Relaxed structures from a DFT study of Ga on P's site at the perfect screw dislocation in InP (F-43m)

They can include metastable forms and reference structures, such as a clean host or a free molecule. Learned potentials proposed many of the starting structures, and made any amorphous part.

The defect in the dipole's cell (GaIn288P287, charge +1, net moment 1 μB), relaxed in r2SCAN:
576
Lattice="22.1075 -20.4519 2.0873 21.4886 20.4519 -2.0897 0 0 16.707" pbc="T T T"
In 31.319 10.639 -1.019
P 14.388 9.747 -0.828
P 28.901 9.824 -0.799
In 14.389 7.184 -0.72
P 26.499 6.417 -0.602
P 21.649 9.805 -0.57
In 16.8 10.6 -0.647
In 24.06 10.675 -0.61
P 16.796 13.159 -0.62
In 26.462 14.105 -0.636
P 19.252 6.379 -0.545
In 21.659 7.248 -0.521
P 24.051 13.233 -0.538
In 19.206 14.025 -0.515
In 19.282 3.826 -0.384
P 19.184 16.579 -0.351
In 21.587 17.462 -0.324
In 42.382 0.421 0.024
P 21.5 20.007 -0.024
In 6.026 0.496 0.108
P 26.74 -3.806 0.409
In 14.694 -3.073 0.411
In 31.217 0.587 0.354
P 5.92 3.035 0.416
In 29.146 -2.926 0.512
In 37.429 3.767 0.465
P 12.345 -4.048 0.738
P 35.028 2.855 0.672
In 8.329 3.845 0.679
In 12.282 -6.566 0.82
P 8.33 6.413 0.782
P 31.627 -7.221 0.856
In 32.553 7.24 0.932
P 10.749 9.773 1.013
P 32.551 9.798 1.036
In 10.746 7.207 1.128
P 9.836 -7.254 1.186
In 34.03 -6.398 1.235
In 13.175 10.572 1.242
P 30.115 6.507 1.264
In 27.696 10.692 1.321
P 34.011 -3.818 1.35
P 13.233 2.893 1.376
In 30.122 3.981 1.353
P 15.614 6.348 1.406
P 27.698 13.256 1.414
P 11.153 -0.613 1.521
In 18.025 7.207 1.525
In 25.286 7.278 1.49
P 18.016 9.766 1.457
P 25.282 9.835 1.464
In 20.427 10.632 1.519
In 15.586 13.993 1.466
P 4.944 -3.788 1.646
In 36.442 -3.039 1.643
In 7.342 -2.879 1.565
P 27.746 3.016 1.645
In 15.629 3.786 1.577
P 22.878 6.405 1.572
P 20.415 13.19 1.573
In 22.824 14.061 1.569
P 20.496 2.969 1.735
In 22.896 3.849 1.728
P 22.79 16.614 1.747
P 36.313 -0.496 2.024
In 13.461 0.384 2.002
In 27.69 0.455 1.992
P 18.198 -0.463 2.108
P 25.323 -0.419 2.068
In 20.589 0.425 2.053
In 38.735 0.394 2.107
In 2.39 0.454 2.084
P 7.239 -0.358 2.174
P 20.815 -17.484 2.408
In 23.217 -16.598 2.414
P 23.09 -3.838 2.387
In 18.274 -3.012 2.382
In 25.487 -2.955 2.443
P 15.878 -3.891 2.525
P 38.667 2.93 2.512
In 4.723 3.874 2.522
P 23.185 -14.044 2.566
In 18.337 -13.253 2.609
In 25.592 -13.177 2.644
In 20.735 -9.823 2.614
P 20.721 -7.265 2.558
In 23.125 -6.391 2.565
P 15.926 -14.126 2.719
P 18.327 -10.695 2.67
P 25.587 -10.616 2.67
P 27.998 -7.181 2.718
In 15.89 -6.445 2.666
P 30.454 -3.755 2.698
In 11.037 -3.02 2.698
In 27.994 -9.742 2.812
P 9.555 3.122 2.838
In 13.486 -9.852 2.89
P 13.486 -7.299 2.924
In 30.417 -6.332 2.899
In 33.788 3.796 2.86
P 33.787 6.358 2.965
In 9.487 0.587 3.09
In 31.242 0.635 3.227
In 31.33 10.675 3.162
P 35.293 -7.326 3.29
In 8.626 -6.333 3.319
P 11.986 6.344 3.267
P 31.352 3.166 3.429
In 11.991 3.772 3.391
In 28.898 7.309 3.393
P 14.386 9.754 3.376
P 28.907 9.862 3.398
P 8.663 -3.76 3.517
In 32.829 -3.024 3.503
In 14.396 7.191 3.471
In 16.8 10.602 3.536
In 26.462 14.089 3.535
P 19.244 6.361 3.631
P 26.496 6.441 3.579
P 21.647 9.794 3.606
In 24.058 10.663 3.567
P 16.793 13.162 3.569
P 24.051 13.221 3.635
P 37.689 -3.903 3.7
P 16.854 2.927 3.717
In 26.512 3.888 3.708
In 21.653 7.235 3.654
In 19.202 14.029 3.669
In 3.705 -2.955 3.781
In 40.088 -3.02 3.84
P 24.115 3.007 3.834
In 19.264 3.803 3.798
P 19.17 16.585 3.839
In 21.574 17.469 3.862
P 40.021 -0.472 4.127
P 29.007 -0.351 4.084
In 16.898 0.389 4.135
In 24.16 0.463 4.136
P 14.46 -0.483 4.249
P 3.537 -0.42 4.165
P 21.792 -0.443 4.158
In 35.279 0.394 4.229
In 42.41 0.421 4.171
In 5.91 0.453 4.248
P 21.473 20.015 4.171
P 24.43 -17.453 4.483
In 19.587 -16.643 4.52
P 19.486 -3.873 4.479
In 21.879 -2.988 4.453
In 19.513 -6.425 4.643
P 26.729 -3.787 4.575
In 14.632 -3.029 4.588
In 29.122 -2.876 4.645
P 5.946 3.015 4.596
P 19.558 -14.087 4.681
P 26.803 -14.022 4.738
In 21.966 -13.21 4.66
P 21.954 -10.652 4.705
In 24.363 -9.781 4.745
P 17.111 -7.299 4.739
P 24.352 -7.221 4.672
P 32.966 -0.614 4.671
In 37.446 3.787 4.65
In 14.717 -13.272 4.843
In 17.12 -9.853 4.773
In 26.759 -6.347 4.769
In 29.211 -13.174 4.923
P 14.715 -10.721 4.933
P 29.206 -10.618 4.915
P 12.192 -3.774 4.889
P 35.047 2.896 4.853
In 8.328 3.96 4.9
P 31.631 -7.255 5.026
In 12.229 -6.367 4.991
P 8.317 6.494 4.972
In 31.627 -9.816 5.145
In 32.545 7.226 5.098
P 10.752 9.786 5.189
P 32.547 9.787 5.206
In 10.755 7.222 5.302
P 9.832 -7.211 5.37
In 34.078 -6.574 5.378
P 34.149 -4.054 5.45
P 30.122 6.45 5.455
In 13.173 10.585 5.454
In 27.683 10.696 5.512
P 13.215 2.83 5.59
In 30.105 3.897 5.558
P 15.609 6.32 5.591
P 18.019 9.756 5.634
P 25.275 9.829 5.648
P 27.678 13.251 5.602
In 7.366 -2.925 5.716
In 18.02 7.194 5.702
In 25.28 7.272 5.678
In 20.43 10.628 5.694
P 20.425 13.188 5.746
In 15.583 13.99 5.659
In 22.835 14.065 5.742
P 4.954 -3.807 5.815
In 36.497 -3.079 5.807
P 27.709 3.049 5.819
In 15.615 3.753 5.769
P 22.873 6.405 5.753
P 20.501 2.968 5.913
In 22.901 3.852 5.909
P 22.809 16.621 5.915
In 9.462 0.55 6.041
In 27.755 0.511 6.112
P 18.196 -0.474 6.21
P 36.577 -0.538 6.183
P 25.378 -0.401 6.24
In 20.579 0.421 6.205
P 7.123 -0.418 6.301
In 38.911 0.403 6.273
In 2.379 0.453 6.3
In 13.356 0.346 6.436
In 18.262 -3.019 6.543
P 20.813 -17.488 6.579
In 23.213 -16.606 6.585
P 23.093 -3.832 6.571
In 25.486 -2.94 6.614
P 23.185 -14.051 6.74
P 20.724 -7.26 6.741
In 23.129 -6.387 6.744
P 15.868 -3.906 6.658
P 38.695 2.927 6.682
In 4.719 3.873 6.674
In 18.342 -13.244 6.788
In 25.591 -13.18 6.822
P 25.579 -10.623 6.845
In 20.738 -9.817 6.795
In 15.887 -6.459 6.825
P 30.393 -3.809 6.82
P 15.933 -14.11 6.908
P 18.33 -10.687 6.854
P 27.978 -7.212 6.883
P 32.988 -0.645 6.917
In 13.48 -9.859 7.025
In 27.991 -9.773 6.981
P 13.475 -7.303 7.02
P 9.545 2.987 6.968
In 33.762 3.786 7.025
In 30.39 -6.372 7.052
In 11.041 -3.127 7.131
P 33.769 6.349 7.139
In 31.319 10.645 7.339
In 32.819 -3.161 7.394
P 11.971 6.344 7.44
P 35.28 -7.31 7.529
In 8.605 -6.352 7.513
In 11.942 3.776 7.544
P 11.152 -0.612 7.613
P 31.35 3.02 7.599
In 14.391 7.173 7.649
In 28.898 7.286 7.564
P 14.395 9.734 7.557
P 28.899 9.838 7.575
P 8.613 -3.794 7.733
In 16.806 10.592 7.714
In 24.061 10.675 7.747
P 16.805 13.151 7.746
In 26.464 14.106 7.722
P 19.253 6.378 7.811
P 26.494 6.429 7.765
In 21.66 7.248 7.835
P 21.651 9.804 7.786
P 24.053 13.233 7.818
In 19.213 14.021 7.843
P 37.665 -3.906 7.92
In 3.724 -2.941 7.949
P 16.887 2.938 7.901
In 26.516 3.876 7.924
In 40.068 -3.027 8.035
P 24.115 3.003 8.02
In 19.283 3.825 7.974
P 19.188 16.576 8.009
In 21.589 17.461 8.031
In 35.172 0.358 8.137
P 3.628 -0.401 8.343
P 21.778 -0.432 8.337
P 28.87 -0.425 8.26
In 17.1 0.409 8.31
In 24.172 0.457 8.307
In 31.199 0.547 8.266
P 21.501 20.006 8.335
P 14.77 -0.531 8.402
P 40.001 -0.482 8.373
In 42.386 0.418 8.383
In 6.028 0.497 8.463
In 21.87 -2.98 8.631
P 24.423 -17.45 8.662
In 19.603 -16.631 8.698
P 19.471 -3.863 8.654
P 26.706 -3.814 8.745
In 21.971 -13.21 8.835
P 24.345 -7.232 8.85
In 19.502 -6.419 8.82
In 14.696 -3.072 8.767
In 29.103 -2.943 8.801
P 5.922 3.037 8.771
In 37.423 3.753 8.803
P 19.565 -14.081 8.857
P 26.806 -14.021 8.916
P 21.955 -10.655 8.882
In 24.362 -9.788 8.923
P 17.095 -7.289 8.918
In 26.751 -6.369 8.939
In 14.699 -13.256 9.019
In 17.104 -9.848 8.951
P 35.018 2.83 8.986
In 8.331 3.85 9.032
In 29.208 -13.153 9.133
P 14.688 -10.694 9.109
P 29.209 -10.597 9.104
P 12.346 -4.046 9.093
P 8.332 6.419 9.136
P 31.623 -7.228 9.195
In 12.283 -6.564 9.175
In 31.637 -9.8 9.323
In 32.555 7.228 9.28
P 10.749 9.786 9.366
P 32.549 9.786 9.388
P 9.836 -7.25 9.542
In 10.749 7.216 9.482
In 34.025 -6.403 9.551
P 33.999 -3.8 9.614
P 30.133 6.447 9.629
In 13.166 10.608 9.602
P 13.233 2.894 9.732
In 30.159 3.906 9.731
In 27.694 10.697 9.691
P 15.616 6.345 9.772
P 18.021 9.764 9.818
P 25.28 9.838 9.824
P 27.697 13.26 9.775
In 15.587 14.007 9.816
In 7.343 -2.877 9.92
P 11.152 -0.613 9.875
In 15.629 3.785 9.936
P 22.876 6.406 9.931
In 18.027 7.205 9.882
In 25.282 7.282 9.855
In 20.43 10.632 9.875
P 20.419 13.189 9.931
In 22.827 14.062 9.925
P 4.946 -3.787 10.002
In 36.434 -3.027 9.991
P 27.759 3.012 10.005
P 20.498 2.968 10.093
In 22.896 3.851 10.091
P 22.793 16.615 10.102
P 36.26 -0.478 10.327
P 25.37 -0.417 10.436
In 13.46 0.385 10.357
In 20.591 0.424 10.42
In 38.716 0.389 10.443
In 2.391 0.455 10.44
In 27.746 0.46 10.372
P 18.201 -0.464 10.467
P 7.241 -0.356 10.528
P 23.094 -3.837 10.743
In 18.277 -3.014 10.739
P 20.813 -17.487 10.762
In 23.215 -16.601 10.769
In 25.493 -2.957 10.802
P 23.181 -14.048 10.92
P 20.721 -7.266 10.912
In 23.126 -6.391 10.92
P 15.88 -3.893 10.88
P 38.655 2.925 10.86
In 4.725 3.878 10.877
In 18.332 -13.259 10.961
In 25.589 -13.183 10.998
P 18.324 -10.7 11.023
P 25.579 -10.623 11.024
In 20.732 -9.825 10.968
In 15.889 -6.448 11.02
P 30.327 -3.814 11.008
P 15.919 -14.137 11.067
P 27.971 -7.2 11.067
In 11.037 -3.019 11.053
In 13.484 -9.859 11.242
In 27.986 -9.759 11.164
In 30.392 -6.391 11.24
In 31.343 0.388 11.174
P 9.556 3.127 11.192
In 33.781 3.77 11.175
P 13.486 -7.305 11.278
P 33.779 6.332 11.311
In 9.489 0.591 11.443
In 31.329 10.664 11.516
P 35.277 -7.273 11.641
P 11.985 6.353 11.621
In 8.627 -6.333 11.676
In 32.678 -3.075 11.661
In 11.991 3.779 11.745
In 28.914 7.274 11.749
P 14.381 9.777 11.727
P 31.409 2.928 11.757
In 14.392 7.208 11.825
P 28.912 9.833 11.752
P 8.664 -3.759 11.872
P 26.501 6.432 11.935
In 16.8 10.612 11.888
In 24.055 10.666 11.924
P 16.788 13.173 11.92
In 26.46 14.095 11.891
P 19.244 6.36 11.987
In 21.65 7.238 12.01
P 21.647 9.795 11.962
P 24.051 13.223 11.992
In 19.201 14.034 12.021
P 37.675 -3.886 12.052
In 3.706 -2.952 12.135
P 16.854 2.923 12.072
In 26.522 3.879 12.071
In 40.084 -3.016 12.191
P 24.124 3.001 12.189
In 19.262 3.803 12.153
P 19.168 16.591 12.189
In 21.573 17.471 12.214
P 29.147 -0.377 12.437
P 39.998 -0.467 12.474
P 3.54 -0.417 12.519
P 21.817 -0.442 12.516
In 16.893 0.385 12.49
In 42.396 0.421 12.522
In 24.194 0.457 12.505
In 35.314 0.494 12.543
P 21.468 20.018 12.52
P 14.456 -0.486 12.603
In 5.912 0.456 12.603
P 24.432 -17.451 12.838
P 19.493 -3.873 12.835
In 21.889 -2.988 12.813
In 19.581 -16.647 12.871
P 26.726 -3.795 12.939
In 14.63 -3.032 12.941
P 5.949 3.019 12.95
P 19.553 -14.091 13.034
In 21.962 -13.212 13.014
P 24.35 -7.223 13.028
In 19.514 -6.427 12.998
In 29.12 -2.899 13.028
In 37.46 3.799 13.006
P 26.808 -14.017 13.092
P 21.951 -10.654 13.059
In 17.115 -9.859 13.126
In 24.36 -9.783 13.1
P 17.111 -7.304 13.093
In 26.758 -6.354 13.131
In 14.71 -13.287 13.192
P 12.191 -3.779 13.243
P 35.034 2.952 13.215
In 29.216 -13.164 13.278
P 14.71 -10.734 13.285
P 29.214 -10.605 13.269
In 12.228 -6.373 13.344
Ga 32.98 -0.681 13.344
In 8.331 3.967 13.254
P 8.32 6.502 13.326
P 31.629 -7.222 13.38
In 31.636 -9.794 13.501
In 32.543 7.203 13.451
P 10.751 9.806 13.545
P 32.545 9.768 13.557
P 9.831 -7.221 13.723
In 34.053 -6.438 13.695
In 10.758 7.237 13.655
P 34.072 -3.842 13.758
P 30.142 6.356 13.785
In 13.16 10.645 13.785
P 13.214 2.83 13.941
In 30.157 3.777 13.895
P 15.608 6.323 13.937
In 27.683 10.693 13.856
In 25.279 7.269 14.028
P 18.017 9.761 13.985
P 25.275 9.826 13.999
In 20.427 10.632 14.047
P 27.678 13.248 13.952
In 15.574 14.015 14.002
In 36.496 -3.021 14.147
In 7.366 -2.924 14.07
In 15.613 3.755 14.12
P 22.872 6.404 14.104
In 18.018 7.199 14.054
P 20.422 13.191 14.098
In 22.832 14.067 14.095
P 4.954 -3.803 14.17
P 27.731 3.021 14.166
P 20.5 2.967 14.263
In 22.9 3.851 14.257
P 22.807 16.623 14.267
In 9.463 0.553 14.394
P 36.529 -0.486 14.548
In 27.857 0.491 14.485
P 18.196 -0.477 14.559
P 25.449 -0.401 14.591
In 20.579 0.419 14.551
In 38.893 0.41 14.624
P 7.124 -0.416 14.654
In 2.376 0.455 14.651
In 13.353 0.346 14.788
P 20.808 -17.487 14.931
In 23.21 -16.606 14.937
P 23.108 -3.828 14.931
In 18.262 -3.022 14.895
P 15.867 -3.91 15.011
In 25.506 -2.939 14.989
P 38.692 2.934 15.042
In 4.718 3.875 15.027
P 23.185 -14.05 15.092
In 18.344 -13.24 15.142
In 20.739 -9.815 15.15
P 20.728 -7.257 15.097
In 23.134 -6.384 15.102
In 25.592 -13.178 15.175
P 18.33 -10.684 15.208
P 25.581 -10.621 15.199
P 27.982 -7.209 15.244
In 15.884 -6.464 15.178
P 30.403 -3.802 15.208
P 15.931 -14.102 15.263
In 27.993 -9.769 15.337
P 9.546 2.989 15.321
In 13.476 -9.869 15.378
P 13.473 -7.311 15.373
In 30.392 -6.362 15.425
In 33.731 3.789 15.439
In 11.039 -3.129 15.484
P 33.769 6.352 15.502
P 32.978 -0.603 15.684
P 11.97 6.347 15.79
P 35.25 -7.228 15.852
In 8.604 -6.355 15.865
In 32.808 -3.134 15.874
In 11.943 3.778 15.895
In 28.905 7.268 15.875
P 11.15 -0.613 15.965
P 31.341 2.976 16.005
P 8.612 -3.797 16.085
P 37.656 -3.881 16.255
In 3.722 -2.939 16.302
P 16.886 2.937 16.25
In 26.519 3.863 16.267
In 40.066 -3.016 16.384
P 24.114 2.999 16.362
In 35.194 0.371 16.607
In 24.176 0.452 16.632
P 39.994 -0.473 16.724
P 3.625 -0.4 16.694
P 21.779 -0.433 16.675
P 28.92 -0.42 16.658
In 17.098 0.409 16.658
P 14.769 -0.532 16.751
P 24.422 -17.448 17.014
P 19.47 -3.863 17.007
In 21.869 -2.98 16.983
In 19.603 -16.628 17.053
P 19.566 -14.078 17.21
In 21.974 -13.208 17.188
P 21.959 -10.652 17.235
P 24.355 -7.227 17.206
In 19.502 -6.419 17.174
P 26.807 -14.019 17.269
In 17.104 -9.847 17.306
In 24.367 -9.784 17.278
P 17.094 -7.289 17.272
In 26.761 -6.36 17.305
In 14.698 -13.255 17.381
In 29.208 -13.15 17.488
P 14.687 -10.693 17.464
P 29.211 -10.594 17.46
In 31.635 -9.791 17.686
